Relaxed structures: Ti3PtC2

In Ti3PtC2, one C atom in 16 was replaced by B, N or Si. All runs used one cell of 48 atoms, in which the atoms and the lattice relaxed.

Ti3PtC2 (P63/mmc), relaxed in r2SCAN:
{"group": "P6_3/mmc", "cell": {"a": 3.043, "c": 18.157}, "sites": [["C", "4f", "1/3", "2/3", 0.5713], ["Pt", "2b", 0, 0, 0.25], ["Ti", "2a", 0, 0, 0], ["Ti", "4f", "1/3", "2/3", 0.1334]]}

Ti3PtC2 (P63/mmc), relaxed in HSE06:
{"group": "P6_3/mmc", "cell": {"a": 3.024, "c": 18.136}, "sites": [["C", "4f", "1/3", "2/3", 0.5709], ["Pt", "2b", 0, 0, 0.25], ["Ti", "2a", 0, 0, 0], ["Ti", "4f", "1/3", "2/3", 0.1334]]}

Ti3PtC2 (P63/mmc), relaxed in HISS:
{"group": "P6_3/mmc", "cell": {"a": 3.014, "c": 18.097}, "sites": [["C", "4f", "1/3", "2/3", 0.5708], ["Pt", "2b", 0, 0, 0.25], ["Ti", "2a", 0, 0, 0], ["Ti", "4f", "1/3", "2/3", 0.1335]]}

B substituting for C in Ti3PtC2 (P63/mmc), 1 in 16, relaxed in r2SCAN:
{"group": "P3m1", "cell": {"a": 6.103, "c": 18.142}, "sites": [["B", "1a", 0, 0, 0.5719], ["C", "1a", 0, 0, 0.9287], ["C", "1c", "2/3", "1/3", 0.0713], ["C", "1c", "2/3", "1/3", 0.4278], ["C", "3d", 0.0001, 0.5001, 0.5715], ["C", "3d", 0.1667, 0.3333, 0.0713], ["C", "3d", 0.167, 0.334, 0.4281], ["C", "3d", 0.5, 0, 0.9286], ["Pt", "1b", "1/3", "2/3", 0.2494], ["Pt", "1b", "1/3", "2/3", 0.7519], ["Pt", "3d", 0.3328, 0.1664, 0.2495], ["Pt", "3d", 0.3348, 0.1674, 0.7505], ["Ti", "1a", 0, 0, 0.1332], ["Ti", "1a", 0, 0, 0.3666], ["Ti", "1b", "1/3", "2/3", 0], ["Ti", "1b", "1/3", "2/3", 0.5], ["Ti", "1c", "2/3", "1/3", 0.6322], ["Ti", "1c", "2/3", "1/3", 0.8667], ["Ti", "3d", 0.001, 0.5005, 0.3659], ["Ti", "3d", 0.1666, 0.3332, 0.867], ["Ti", "3d", 0.1698, 0.3396, 0.6353], ["Ti", "3d", 0.3334, 0.1667, 0], ["Ti", "3d", 0.3369, 0.1684, 0.499], ["Ti", "3d", 0.5, 0, 0.1333]]}

B substituting for C in Ti3PtC2 (P63/mmc), 1 in 16, relaxed in PBEsol:
{"group": "P3m1", "cell": {"a": 6.042, "c": 18.101}, "sites": [["B", "1a", 0, 0, 0.5716], ["C", "1a", 0, 0, 0.9292], ["C", "1c", "2/3", "1/3", 0.0709], ["C", "1c", "2/3", "1/3", 0.4282], ["C", "3d", 0.0002, 0.5001, 0.571], ["C", "3d", 0.1667, 0.3333, 0.0709], ["C", "3d", 0.1669, 0.3338, 0.4286], ["C", "3d", 0.5, 0.0001, 0.9291], ["Pt", "1b", "1/3", "2/3", 0.2494], ["Pt", "1b", "1/3", "2/3", 0.7519], ["Pt", "3d", 0.3328, 0.1664, 0.2496], ["Pt", "3d", 0.3348, 0.1674, 0.7504], ["Ti", "1a", 0, 0, 0.1326], ["Ti", "1a", 0, 0, 0.3671], ["Ti", "1b", "1/3", "2/3", 0.0001], ["Ti", "1b", "1/3", "2/3", 0.5], ["Ti", "1c", "2/3", "1/3", 0.6318], ["Ti", "1c", "2/3", "1/3", 0.8673], ["Ti", "3d", 0.001, 0.5005, 0.3663], ["Ti", "3d", 0.1666, 0.3332, 0.8675], ["Ti", "3d", 0.17, 0.3401, 0.6349], ["Ti", "3d", 0.3334, 0.1667, 0.0001], ["Ti", "3d", 0.3375, 0.1687, 0.4989], ["Ti", "3d", 0.5, 0, 0.1327]]}

B substituting for C in Ti3PtC2 (P63/mmc), 1 in 16, relaxed in HSE06:
{"group": "P3m1", "cell": {"a": 6.065, "c": 18.122}, "sites": [["B", "1a", 0, 0, 0.5715], ["C", "1a", 0, 0, 0.9291], ["C", "1c", "2/3", "1/3", 0.0709], ["C", "1c", "2/3", "1/3", 0.4283], ["C", "3d", 0.0001, 0.5001, 0.5712], ["C", "3d", 0.1666, 0.3333, 0.0709], ["C", "3d", 0.1671, 0.3341, 0.4284], ["C", "3d", 0.5, 0, 0.929], ["Pt", "1b", "1/3", "2/3", 0.2493], ["Pt", "1b", "1/3", "2/3", 0.7519], ["Pt", "3d", 0.3329, 0.1664, 0.2496], ["Pt", "3d", 0.3347, 0.1674, 0.7505], ["Ti", "1a", 0, 0, 0.1332], ["Ti", "1a", 0, 0, 0.3666], ["Ti", "1b", "1/3", "2/3", 0], ["Ti", "1b", "1/3", "2/3", 0.5], ["Ti", "1c", "2/3", "1/3", 0.6322], ["Ti", "1c", "2/3", "1/3", 0.8667], ["Ti", "3d", 0.0001, 0.5, 0.1333], ["Ti", "3d", 0.0009, 0.5004, 0.366], ["Ti", "3d", 0.1666, 0.3332, 0.8669], ["Ti", "3d", 0.1696, 0.3392, 0.6352], ["Ti", "3d", 0.3333, 0.1667, 0], ["Ti", "3d", 0.3368, 0.1684, 0.4991]]}

B substituting for C in Ti3PtC2 (P63/mmc), 1 in 16, relaxed in HISS:
{"group": "P3m1", "cell": {"a": 6.043, "c": 18.092}, "sites": [["B", "1a", 0, 0, 0.5713], ["C", "1a", 0, 0, 0.9292], ["C", "1c", "2/3", "1/3", 0.0708], ["C", "1c", "2/3", "1/3", 0.4285], ["C", "3d", 0, 0.5, 0.9291], ["C", "3d", 0.0001, 0.5001, 0.571], ["C", "3d", 0.1666, 0.3333, 0.0708], ["C", "3d", 0.1671, 0.3343, 0.4285], ["Pt", "1b", "1/3", "2/3", 0.2494], ["Pt", "1b", "1/3", "2/3", 0.7518], ["Pt", "3d", 0.333, 0.1665, 0.2495], ["Pt", "3d", 0.3347, 0.1673, 0.7505], ["Ti", "1a", 0, 0, 0.1332], ["Ti", "1a", 0, 0, 0.3665], ["Ti", "1b", "1/3", "2/3", 0], ["Ti", "1b", "1/3", "2/3", 0.5], ["Ti", "1c", "2/3", "1/3", 0.6323], ["Ti", "1c", "2/3", "1/3", 0.8667], ["Ti", "3d", 0, 0.5, 0.1333], ["Ti", "3d", 0.0009, 0.5005, 0.3659], ["Ti", "3d", 0.1666, 0.3331, 0.8669], ["Ti", "3d", 0.1694, 0.3388, 0.6352], ["Ti", "3d", 0.3333, 0.1667, 0], ["Ti", "3d", 0.3366, 0.1683, 0.4991]]}

N substituting for C in Ti3PtC2 (P63/mmc), 1 in 16, relaxed in r2SCAN:
{"group": "P3m1", "cell": {"a": 6.074, "c": 18.17}, "sites": [["C", "1a", 0, 0, 0.9286], ["C", "1c", "2/3", "1/3", 0.0713], ["C", "1c", "2/3", "1/3", 0.4293], ["C", "3d", 0.0001, 0.5, 0.9287], ["C", "3d", 0.1663, 0.3326, 0.4292], ["C", "3d", 0.1667, 0.3333, 0.0713], ["C", "3d", 0.5001, 0.0001, 0.5711], ["N", "1a", 0, 0, 0.5711], ["Pt", "1b", "1/3", "2/3", 0.2504], ["Pt", "1b", "1/3", "2/3", 0.7477], ["Pt", "3d", 0.3322, 0.1661, 0.7498], ["Pt", "3d", 0.3337, 0.1668, 0.2503], ["Ti", "1a", 0, 0, 0.1335], ["Ti", "1a", 0, 0, 0.3667], ["Ti", "1b", "1/3", "2/3", 0.4999], ["Ti", "1b", "1/3", "2/3", 0], ["Ti", "1c", "2/3", "1/3", 0.6341], ["Ti", "1c", "2/3", "1/3", 0.8666], ["Ti", "3d", 0.0001, 0.5, 0.1335], ["Ti", "3d", 0.1664, 0.3328, 0.6326], ["Ti", "3d", 0.1668, 0.3336, 0.8665], ["Ti", "3d", 0.3333, 0.1667, 0], ["Ti", "3d", 0.3333, 0.1667, 0.5002], ["Ti", "3d", 0.5002, 0.0003, 0.367]]}

N substituting for C in Ti3PtC2 (P63/mmc), 1 in 16, relaxed in PBEsol:
{"group": "P3m1", "cell": {"a": 6.019, "c": 18.107}, "sites": [["C", "1a", 0, 0, 0.929], ["C", "1c", "2/3", "1/3", 0.0709], ["C", "1c", "2/3", "1/3", 0.4297], ["C", "3d", 0.0001, 0.5, 0.9291], ["C", "3d", 0.1664, 0.3328, 0.4295], ["C", "3d", 0.1667, 0.3333, 0.0709], ["C", "3d", 0.5001, 0.0001, 0.5708], ["N", "1a", 0, 0, 0.5708], ["Pt", "1b", "1/3", "2/3", 0.2504], ["Pt", "1b", "1/3", "2/3", 0.7479], ["Pt", "3d", 0.3323, 0.1661, 0.7499], ["Pt", "3d", 0.3336, 0.1668, 0.2503], ["Ti", "1a", 0, 0, 0.133], ["Ti", "1a", 0, 0, 0.3671], ["Ti", "1b", "1/3", "2/3", 0.5], ["Ti", "1b", "1/3", "2/3", 0], ["Ti", "1c", "2/3", "1/3", 0.6336], ["Ti", "1c", "2/3", "1/3", 0.867], ["Ti", "3d", 0, 0.5, 0.133], ["Ti", "3d", 0.1661, 0.3323, 0.632], ["Ti", "3d", 0.1667, 0.3335, 0.8669], ["Ti", "3d", 0.3328, 0.1664, 0.5003], ["Ti", "3d", 0.3333, 0.1667, 0], ["Ti", "3d", 0.5002, 0.0005, 0.3676]]}

N substituting for C in Ti3PtC2 (P63/mmc), 1 in 16, relaxed in HSE06:
{"group": "P3m1", "cell": {"a": 6.04, "c": 18.128}, "sites": [["C", "1a", 0, 0, 0.9289], ["C", "1c", "2/3", "1/3", 0.0711], ["C", "1c", "2/3", "1/3", 0.4297], ["C", "3d", 0.1663, 0.3326, 0.4295], ["C", "3d", 0.1666, 0.3333, 0.0711], ["C", "3d", 0.5, 0, 0.929], ["C", "3d", 0.5, 0.0001, 0.5708], ["N", "1a", 0, 0, 0.5711], ["Pt", "1b", "1/3", "2/3", 0.2503], ["Pt", "1b", "1/3", "2/3", 0.7479], ["Pt", "3d", 0.3325, 0.1663, 0.7498], ["Pt", "3d", 0.3336, 0.1668, 0.25], ["Ti", "1a", 0, 0, 0.1334], ["Ti", "1a", 0, 0, 0.3666], ["Ti", "1b", "1/3", "2/3", 0.0001], ["Ti", "1b", "1/3", "2/3", 0.4999], ["Ti", "1c", "2/3", "1/3", 0.6341], ["Ti", "1c", "2/3", "1/3", 0.8666], ["Ti", "3d", 0.0001, 0.5001, 0.1335], ["Ti", "3d", 0.1666, 0.3333, 0.6327], ["Ti", "3d", 0.1669, 0.3339, 0.8666], ["Ti", "3d", 0.3333, 0.1666, 0], ["Ti", "3d", 0.3333, 0.1667, 0.5001], ["Ti", "3d", 0.5001, 0.0002, 0.3669]]}

N substituting for C in Ti3PtC2 (P63/mmc), 1 in 16, relaxed in HISS:
{"group": "P3m1", "cell": {"a": 6.019, "c": 18.111}, "sites": [["C", "1a", 0, 0, 0.929], ["C", "1c", "2/3", "1/3", 0.0708], ["C", "1c", "2/3", "1/3", 0.4298], ["C", "3d", 0, 0.5, 0.9291], ["C", "3d", 0.1662, 0.3324, 0.4297], ["C", "3d", 0.1667, 0.3333, 0.0708], ["C", "3d", 0.5, 0, 0.5707], ["N", "1a", 0, 0, 0.5709], ["Pt", "1b", "1/3", "2/3", 0.2504], ["Pt", "1b", "1/3", "2/3", 0.7482], ["Pt", "3d", 0.3325, 0.1662, 0.7496], ["Pt", "3d", 0.3336, 0.1668, 0.2504], ["Ti", "1a", 0, 0, 0.1336], ["Ti", "1a", 0, 0, 0.3666], ["Ti", "1b", "1/3", "2/3", 0], ["Ti", "1b", "1/3", "2/3", 0.4999], ["Ti", "1c", "2/3", "1/3", 0.6341], ["Ti", "1c", "2/3", "1/3", 0.8665], ["Ti", "3d", 0.1667, 0.3334, 0.6329], ["Ti", "3d", 0.1669, 0.3338, 0.8665], ["Ti", "3d", 0.3333, 0.1666, 0], ["Ti", "3d", 0.3336, 0.1668, 0.5], ["Ti", "3d", 0.5, 0, 0.1335], ["Ti", "3d", 0.5, 0.0001, 0.3668]]}

Si substituting for C in Ti3PtC2 (P63/mmc), 1 in 16, relaxed in r2SCAN:
{"group": "P3m1", "cell": {"a": 6.144, "c": 18.199}, "sites": [["C", "1a", 0, 0, 0.93], ["C", "1c", "2/3", "1/3", 0.0717], ["C", "1c", "2/3", "1/3", 0.4242], ["C", "3d", 0.1667, 0.3333, 0.0716], ["C", "3d", 0.1677, 0.3354, 0.4258], ["C", "3d", 0.5, 0, 0.5708], ["C", "3d", 0.5, 0.0001, 0.9297], ["Pt", "1b", "1/3", "2/3", 0.2483], ["Pt", "1b", "1/3", "2/3", 0.756], ["Pt", "3d", 0.3315, 0.1658, 0.2486], ["Pt", "3d", 0.3363, 0.1682, 0.752], ["Si", "1a", 0, 0, 0.5739], ["Ti", "1a", 0, 0, 0.1328], ["Ti", "1a", 0, 0, 0.3654], ["Ti", "1b", "1/3", "2/3", 0.0008], ["Ti", "1b", "1/3", "2/3", 0.4991], ["Ti", "1c", "2/3", "1/3", 0.6308], ["Ti", "1c", "2/3", "1/3", 0.868], ["Ti", "3d", 0, 0.5, 0.133], ["Ti", "3d", 0.0038, 0.5019, 0.3633], ["Ti", "3d", 0.1664, 0.3328, 0.8688], ["Ti", "3d", 0.1816, 0.3633, 0.6404], ["Ti", "3d", 0.3335, 0.1668, 0.0007], ["Ti", "3d", 0.3494, 0.1747, 0.495]]}

Si substituting for C in Ti3PtC2 (P63/mmc), 1 in 16, relaxed in PBEsol:
{"group": "P3m1", "cell": {"a": 6.086, "c": 18.137}, "sites": [["C", "1a", 0, 0, 0.9305], ["C", "1c", "2/3", "1/3", 0.0713], ["C", "1c", "2/3", "1/3", 0.4243], ["C", "3d", 0.1667, 0.3334, 0.0712], ["C", "3d", 0.1676, 0.3351, 0.4263], ["C", "3d", 0.5, 0.0001, 0.5704], ["C", "3d", 0.5001, 0.0001, 0.9301], ["Pt", "1b", "1/3", "2/3", 0.2483], ["Pt", "1b", "1/3", "2/3", 0.7561], ["Pt", "3d", 0.3317, 0.1658, 0.2486], ["Pt", "3d", 0.3359, 0.1679, 0.752], ["Si", "1a", 0, 0, 0.5734], ["Ti", "1a", 0, 0, 0.1323], ["Ti", "1a", 0, 0, 0.3657], ["Ti", "1b", "1/3", "2/3", 0.0008], ["Ti", "1b", "1/3", "2/3", 0.4991], ["Ti", "1c", "2/3", "1/3", 0.6305], ["Ti", "1c", "2/3", "1/3", 0.8686], ["Ti", "3d", 0.0039, 0.5019, 0.3635], ["Ti", "3d", 0.1664, 0.3328, 0.8694], ["Ti", "3d", 0.182, 0.364, 0.6403], ["Ti", "3d", 0.3335, 0.1668, 0.0007], ["Ti", "3d", 0.3501, 0.1751, 0.4948], ["Ti", "3d", 0.5, 0, 0.1325]]}

Si substituting for C in Ti3PtC2 (P63/mmc), 1 in 16, relaxed in HSE06:
{"group": "P3m1", "cell": {"a": 6.103, "c": 18.201}, "sites": [["C", "1a", 0, 0, 0.9303], ["C", "1c", "2/3", "1/3", 0.0712], ["C", "1c", "2/3", "1/3", 0.4248], ["C", "3d", 0, 0.5, 0.93], ["C", "3d", 0.0003, 0.5001, 0.5706], ["C", "3d", 0.1666, 0.3333, 0.0711], ["C", "3d", 0.1678, 0.3355, 0.4263], ["Pt", "1b", "1/3", "2/3", 0.2482], ["Pt", "1b", "1/3", "2/3", 0.7557], ["Pt", "3d", 0.3317, 0.1659, 0.2487], ["Pt", "3d", 0.3365, 0.1682, 0.752], ["Si", "1a", 0, 0, 0.5732], ["Ti", "1a", 0, 0, 0.1327], ["Ti", "1a", 0, 0, 0.3653], ["Ti", "1b", "1/3", "2/3", 0.0008], ["Ti", "1b", "1/3", "2/3", 0.4992], ["Ti", "1c", "2/3", "1/3", 0.6307], ["Ti", "1c", "2/3", "1/3", 0.8682], ["Ti", "3d", 0.0001, 0.5001, 0.1328], ["Ti", "3d", 0.0037, 0.5018, 0.3635], ["Ti", "3d", 0.1665, 0.333, 0.869], ["Ti", "3d", 0.1809, 0.3618, 0.6403], ["Ti", "3d", 0.3334, 0.1667, 0.0007], ["Ti", "3d", 0.3493, 0.1747, 0.4949]]}

Si substituting for C in Ti3PtC2 (P63/mmc), 1 in 16, relaxed in HISS:
{"group": "P3m1", "cell": {"a": 6.079, "c": 18.183}, "sites": [["C", "1a", 0, 0, 0.9303], ["C", "1c", "2/3", "1/3", 0.0709], ["C", "1c", "2/3", "1/3", 0.4252], ["C", "3d", 0.0001, 0.5001, 0.9301], ["C", "3d", 0.0005, 0.5003, 0.5706], ["C", "3d", 0.1666, 0.3332, 0.0709], ["C", "3d", 0.1679, 0.3357, 0.4265], ["Pt", "1b", "1/3", "2/3", 0.2482], ["Pt", "1b", "1/3", "2/3", 0.7557], ["Pt", "3d", 0.332, 0.166, 0.2487], ["Pt", "3d", 0.3365, 0.1683, 0.7519], ["Si", "1a", 0, 0, 0.573], ["Ti", "1a", 0, 0, 0.1329], ["Ti", "1a", 0, 0, 0.3651], ["Ti", "1b", "1/3", "2/3", 0.0007], ["Ti", "1b", "1/3", "2/3", 0.4993], ["Ti", "1c", "2/3", "1/3", 0.6309], ["Ti", "1c", "2/3", "1/3", 0.8679], ["Ti", "3d", 0.0001, 0.5001, 0.1329], ["Ti", "3d", 0.0036, 0.5018, 0.3635], ["Ti", "3d", 0.1665, 0.3329, 0.8688], ["Ti", "3d", 0.1802, 0.3603, 0.6404], ["Ti", "3d", 0.3333, 0.1667, 0.0007], ["Ti", "3d", 0.349, 0.1745, 0.495]]}
